Relaxed structures from a DFT study of cyclo[CH2CH2CH2CH2CH2CH] adsorbed on Si-terminated hexagonal MoSi2(10-11)

They can include metastable forms and reference structures, such as a clean host or a free molecule. Learned potentials proposed many of the starting structures, and made any amorphous part.

A slab (C6H11Mo18Si42), relaxed in rev-vdW-DF2 with the first 27 atoms held:
77
Lattice="10.3614 0 0 -1.1248 10.3002 0 0 0 25" pbc="T T F"
Si 4.466 0.665 6
Si 9.451 2.389 6.018
Si 7.545 4.098 6
Si 2.169 5.822 6.018
Si 0.262 7.532 6
Si 5.248 9.255 6.018
Si 1.502 1.751 6.596
Si 4.58 5.184 6.596
Si 7.659 8.617 6.596
Si 7.383 1.099 7.139
Mo 5.476 2.832 7.148
Si 0.1 4.532 7.139
Mo 8.555 6.265 7.148
Si 3.179 7.965 7.139
Mo 1.273 9.699 7.148
Mo 9.818 0.487 7.717
Mo 2.536 3.92 7.717
Mo 5.614 7.354 7.717
Si 3.408 1.566 8.296
Mo 8.417 3.292 8.287
Si 6.487 4.999 8.296
Mo 1.134 6.726 8.287
Si -0.796 8.433 8.296
Mo 4.213 10.159 8.287
Si 0.491 2.657 8.839
Si 3.57 6.09 8.839
Si 6.649 9.524 8.839
Si 1.385 0.373 9.375
Si 6.36 2.083 9.423
Si 4.468 3.806 9.387
Si 9.454 5.542 9.426
Si 7.544 7.237 9.377
Si 2.162 8.985 9.416
Si 8.777 1.475 10.08
Si 1.486 4.904 10.072
Si 4.562 8.337 10.06
Mo 2.341 2.552 10.479
Si 7.382 4.238 10.498
Mo 8.503 9.422 10.48
Si 4.28 0.832 10.586
Mo 5.404 5.977 10.569
Si 0.063 7.707 10.573
Mo 2.466 7.075 11.133
Mo 6.71 0.184 11.178
Mo 9.796 3.62 11.189
Mo 5.27 3.03 11.623
Mo 8.358 6.478 11.61
Mo 1.062 9.917 11.603
Si 0.32 1.271 11.83
Si 3.366 4.702 11.812
Si 6.452 8.114 11.83
Si 7.689 2.369 12.229
Si 0.401 5.851 12.218
Si 3.451 9.245 12.222
Si 6.631 4.927 12.711
Si 3.222 1.713 12.818
Si 1.533 3.45 12.844
Si 4.419 7.01 12.813
Si 9.412 8.599 12.822
Si 7.648 10.282 12.835
H 4.708 5.41 14.66
H 2.286 6.158 14.72
C 4.451 6.486 14.675
H 2.519 8.63 14.734
H 5.095 9.262 14.827
H 6.505 7.199 14.963
C 3.067 6.623 15.345
C 5.531 7.24 15.48
C 2.695 8.07 15.672
C 5.142 8.691 15.774
H 1.735 8.09 16.214
H 3.099 6.039 16.285
H 5.664 6.706 16.441
H 5.927 9.168 16.382
C 3.787 8.773 16.482
H 3.511 9.825 16.659
H 3.869 8.294 17.476

A slab (C6H11Mo18Si42), relaxed in rev-vdW-DF2 with the first 27 atoms held:
77
Lattice="10.3614 0 0 -1.1248 10.3002 0 0 0 25" pbc="T T F"
Si 4.466 0.665 6
Si 9.451 2.389 6.018
Si 7.545 4.098 6
Si 2.169 5.822 6.018
Si 0.262 7.532 6
Si 5.248 9.255 6.018
Si 1.502 1.751 6.596
Si 4.58 5.184 6.596
Si 7.659 8.617 6.596
Si 7.383 1.099 7.139
Mo 5.476 2.832 7.148
Si 0.1 4.532 7.139
Mo 8.555 6.265 7.148
Si 3.179 7.965 7.139
Mo 1.273 9.699 7.148
Mo 9.818 0.487 7.717
Mo 2.536 3.92 7.717
Mo 5.614 7.354 7.717
Si 3.408 1.566 8.296
Mo 8.417 3.292 8.287
Si 6.487 4.999 8.296
Mo 1.134 6.726 8.287
Si -0.796 8.433 8.296
Mo 4.213 10.159 8.287
Si 0.491 2.657 8.839
Si 3.57 6.09 8.839
Si 6.649 9.524 8.839
Si 1.385 0.374 9.375
Si 6.359 2.083 9.425
Si 4.469 3.806 9.386
Si 9.454 5.541 9.426
Si 7.544 7.237 9.377
Si 2.16 8.986 9.417
Si 8.775 1.475 10.08
Si 1.486 4.903 10.07
Si 4.559 8.342 10.064
Mo 2.341 2.553 10.48
Si 7.38 4.24 10.505
Mo 8.502 9.423 10.479
Si 4.281 0.828 10.591
Mo 5.406 5.98 10.562
Si 0.063 7.707 10.574
Mo 2.466 7.073 11.129
Mo 6.711 0.185 11.184
Mo 9.794 3.621 11.187
Mo 5.269 3.032 11.624
Mo 8.359 6.478 11.611
Mo 1.062 9.917 11.604
Si 0.32 1.272 11.83
Si 3.362 4.699 11.813
Si 6.467 8.125 11.815
Si 7.688 2.376 12.229
Si 0.4 5.846 12.215
Si 3.446 9.241 12.239
Si 6.609 4.944 12.716
Si 3.22 1.716 12.818
Si 1.524 3.45 12.846
Si 4.433 6.995 12.781
Si 9.412 8.599 12.822
Si 7.659 10.291 12.836
H 2.252 6.335 14.73
C 4.42 6.617 14.665
H 4.615 5.535 14.806
H 6.509 7.173 15.001
H 2.779 7.992 15.052
C 3.027 6.93 15.244
H 5.356 8.499 15.211
C 5.511 7.419 15.401
C 2.989 6.667 16.753
H 3.138 5.587 16.934
C 5.46 7.156 16.91
H 5.711 6.096 17.098
H 1.991 6.92 17.147
H 6.231 7.759 17.417
H 3.867 8.541 17.375
C 4.075 7.46 17.483
H 4.049 7.241 18.563

A slab (C6H11Mo18Si42), relaxed in rev-vdW-DF2 with the first 27 atoms held:
77
Lattice="10.3614 0 0 -1.1248 10.3002 0 0 0 25" pbc="T T F"
Si 4.466 0.665 6
Si 9.451 2.389 6.018
Si 7.545 4.098 6
Si 2.169 5.822 6.018
Si 0.262 7.532 6
Si 5.248 9.255 6.018
Si 1.502 1.751 6.596
Si 4.58 5.184 6.596
Si 7.659 8.617 6.596
Si 7.383 1.099 7.139
Mo 5.476 2.832 7.148
Si 0.1 4.532 7.139
Mo 8.555 6.265 7.148
Si 3.179 7.965 7.139
Mo 1.273 9.699 7.148
Mo 9.818 0.487 7.717
Mo 2.536 3.92 7.717
Mo 5.614 7.354 7.717
Si 3.408 1.566 8.296
Mo 8.417 3.292 8.287
Si 6.487 4.999 8.296
Mo 1.134 6.726 8.287
Si -0.796 8.433 8.296
Mo 4.213 10.159 8.287
Si 0.491 2.657 8.839
Si 3.57 6.09 8.839
Si 6.649 9.524 8.839
Si 1.385 0.373 9.375
Si 6.36 2.083 9.423
Si 4.468 3.806 9.387
Si 9.454 5.542 9.426
Si 7.544 7.237 9.377
Si 2.162 8.985 9.416
Si 8.777 1.475 10.08
Si 1.486 4.904 10.073
Si 4.562 8.337 10.06
Mo 2.341 2.552 10.48
Si 7.382 4.238 10.498
Mo 8.503 9.423 10.48
Si 4.28 0.832 10.586
Mo 5.404 5.977 10.57
Si 0.063 7.707 10.572
Mo 2.465 7.075 11.133
Mo 6.71 0.185 11.177
Mo 9.796 3.62 11.189
Mo 5.27 3.03 11.623
Mo 8.358 6.479 11.61
Mo 1.062 9.918 11.603
Si 0.32 1.271 11.83
Si 3.367 4.702 11.814
Si 6.452 8.114 11.828
Si 7.689 2.369 12.229
Si 0.401 5.851 12.219
Si 3.45 9.245 12.221
Si 6.631 4.927 12.712
Si 3.222 1.713 12.818
Si 1.533 3.45 12.844
Si 4.418 7.011 12.813
Si 9.413 8.6 12.822
Si 7.648 10.282 12.835
H 4.744 5.429 14.67
H 2.304 6.116 14.728
C 4.46 6.498 14.678
H 2.477 8.594 14.72
H 5.04 9.291 14.81
H 6.496 7.261 14.96
C 3.074 6.606 15.348
C 5.522 7.284 15.477
C 2.666 8.047 15.662
C 5.098 8.726 15.761
H 1.706 8.048 16.205
H 3.122 6.031 16.293
H 5.667 6.759 16.441
H 5.872 9.226 16.367
C 3.741 8.783 16.466
H 3.44 9.829 16.633
H 3.833 8.316 17.464

A slab (C6H11Mo18Si42), relaxed in rev-vdW-DF2 with the first 27 atoms held:
77
Lattice="10.3614 0 0 -1.1248 10.3002 0 0 0 25" pbc="T T F"
Si 4.466 0.665 6
Si 9.451 2.389 6.018
Si 7.545 4.098 6
Si 2.169 5.822 6.018
Si 0.262 7.532 6
Si 5.248 9.255 6.018
Si 1.502 1.751 6.596
Si 4.58 5.184 6.596
Si 7.659 8.617 6.596
Si 7.383 1.099 7.139
Mo 5.476 2.832 7.148
Si 0.1 4.532 7.139
Mo 8.555 6.265 7.148
Si 3.179 7.965 7.139
Mo 1.273 9.699 7.148
Mo 9.818 0.487 7.717
Mo 2.536 3.92 7.717
Mo 5.614 7.354 7.717
Si 3.408 1.566 8.296
Mo 8.417 3.292 8.287
Si 6.487 4.999 8.296
Mo 1.134 6.726 8.287
Si -0.796 8.433 8.296
Mo 4.213 10.159 8.287
Si 0.491 2.657 8.839
Si 3.57 6.09 8.839
Si 6.649 9.524 8.839
Si 1.389 0.373 9.387
Si 6.375 2.108 9.426
Si 4.465 3.804 9.377
Si 9.444 5.552 9.416
Si 7.542 7.24 9.375
Si 2.156 8.95 9.423
Si 8.769 1.47 10.073
Si 1.483 4.904 10.059
Si 4.573 8.341 10.08
Si 4.303 0.805 10.498
Mo 5.424 5.989 10.48
Mo 8.499 9.419 10.48
Mo 2.325 2.544 10.569
Si 7.346 4.273 10.572
Si 0.076 7.699 10.585
Mo 9.748 3.641 11.133
Mo 6.717 0.186 11.189
Mo 2.506 7.051 11.177
Mo 5.28 3.045 11.61
Mo 8.344 6.484 11.602
Mo 1.067 9.897 11.623
Si 0.288 1.269 11.814
Si 3.374 4.682 11.827
Si 6.478 8.137 11.83
Si 7.683 2.418 12.219
Si 0.372 5.812 12.221
Si 3.486 9.236 12.229
Si 3.552 1.494 12.712
Si 8.816 0.017 12.844
Si 1.342 3.579 12.812
Si 6.334 5.166 12.822
Si 4.57 6.849 12.835
Si 9.38 8.58 12.818
H 1.653 1.996 14.671
H 9.584 2.716 14.729
C 1.384 3.069 14.677
H 9.789 5.191 14.721
H 1.998 5.854 14.807
H 3.43 3.807 14.956
C 0 3.195 15.349
C 2.457 3.842 15.474
C -0.389 4.641 15.664
C 2.051 5.29 15.757
H 9.013 4.655 16.207
H 0.041 2.62 16.294
H 2.597 3.317 16.439
H 2.832 5.78 16.361
C 0.696 5.363 16.466
H 0.409 6.414 16.633
H 0.784 4.895 17.464

A slab (C6H11Mo18Si42), relaxed in rev-vdW-DF2 with the first 27 atoms held:
77
Lattice="10.3614 0 0 -1.1248 10.3002 0 0 0 25" pbc="T T F"
Si 4.466 0.665 6
Si 9.451 2.389 6.018
Si 7.545 4.098 6
Si 2.169 5.822 6.018
Si 0.262 7.532 6
Si 5.248 9.255 6.018
Si 1.502 1.751 6.596
Si 4.58 5.184 6.596
Si 7.659 8.617 6.596
Si 7.383 1.099 7.139
Mo 5.476 2.832 7.148
Si 0.1 4.532 7.139
Mo 8.555 6.265 7.148
Si 3.179 7.965 7.139
Mo 1.273 9.699 7.148
Mo 9.818 0.487 7.717
Mo 2.536 3.92 7.717
Mo 5.614 7.354 7.717
Si 3.408 1.566 8.296
Mo 8.417 3.292 8.287
Si 6.487 4.999 8.296
Mo 1.134 6.726 8.287
Si -0.796 8.433 8.296
Mo 4.213 10.159 8.287
Si 0.491 2.657 8.839
Si 3.57 6.09 8.839
Si 6.649 9.524 8.839
Si 1.385 0.373 9.375
Si 6.36 2.083 9.423
Si 4.468 3.806 9.387
Si 9.454 5.542 9.426
Si 7.544 7.238 9.377
Si 2.162 8.985 9.416
Si 8.777 1.475 10.08
Si 1.486 4.903 10.072
Si 4.562 8.337 10.06
Mo 2.341 2.552 10.479
Si 7.382 4.238 10.498
Mo 8.503 9.423 10.48
Si 4.28 0.832 10.586
Mo 5.403 5.977 10.569
Si 0.063 7.707 10.572
Mo 2.465 7.075 11.132
Mo 6.709 0.184 11.177
Mo 9.796 3.62 11.189
Mo 5.27 3.03 11.623
Mo 8.358 6.479 11.61
Mo 1.062 9.917 11.602
Si 0.32 1.27 11.831
Si 3.366 4.702 11.812
Si 6.452 8.114 11.83
Si 7.689 2.369 12.229
Si 0.4 5.851 12.218
Si 3.45 9.245 12.222
Si 6.63 4.927 12.711
Si 3.222 1.713 12.818
Si 1.533 3.45 12.844
Si 4.417 7.01 12.811
Si 9.412 8.6 12.822
Si 7.648 10.282 12.835
H 4.713 5.413 14.66
H 2.283 6.14 14.708
C 4.446 6.487 14.673
H 2.495 8.614 14.723
H 5.066 9.269 14.828
H 6.492 7.217 14.969
C 3.058 6.611 15.337
C 5.517 7.251 15.482
C 2.672 8.056 15.662
C 5.113 8.697 15.775
H 1.71 8.067 16.2
H 3.091 6.027 16.277
H 5.651 6.717 16.443
H 5.891 9.181 16.387
C 3.754 8.768 16.476
H 3.468 9.817 16.652
H 3.836 8.29 17.47
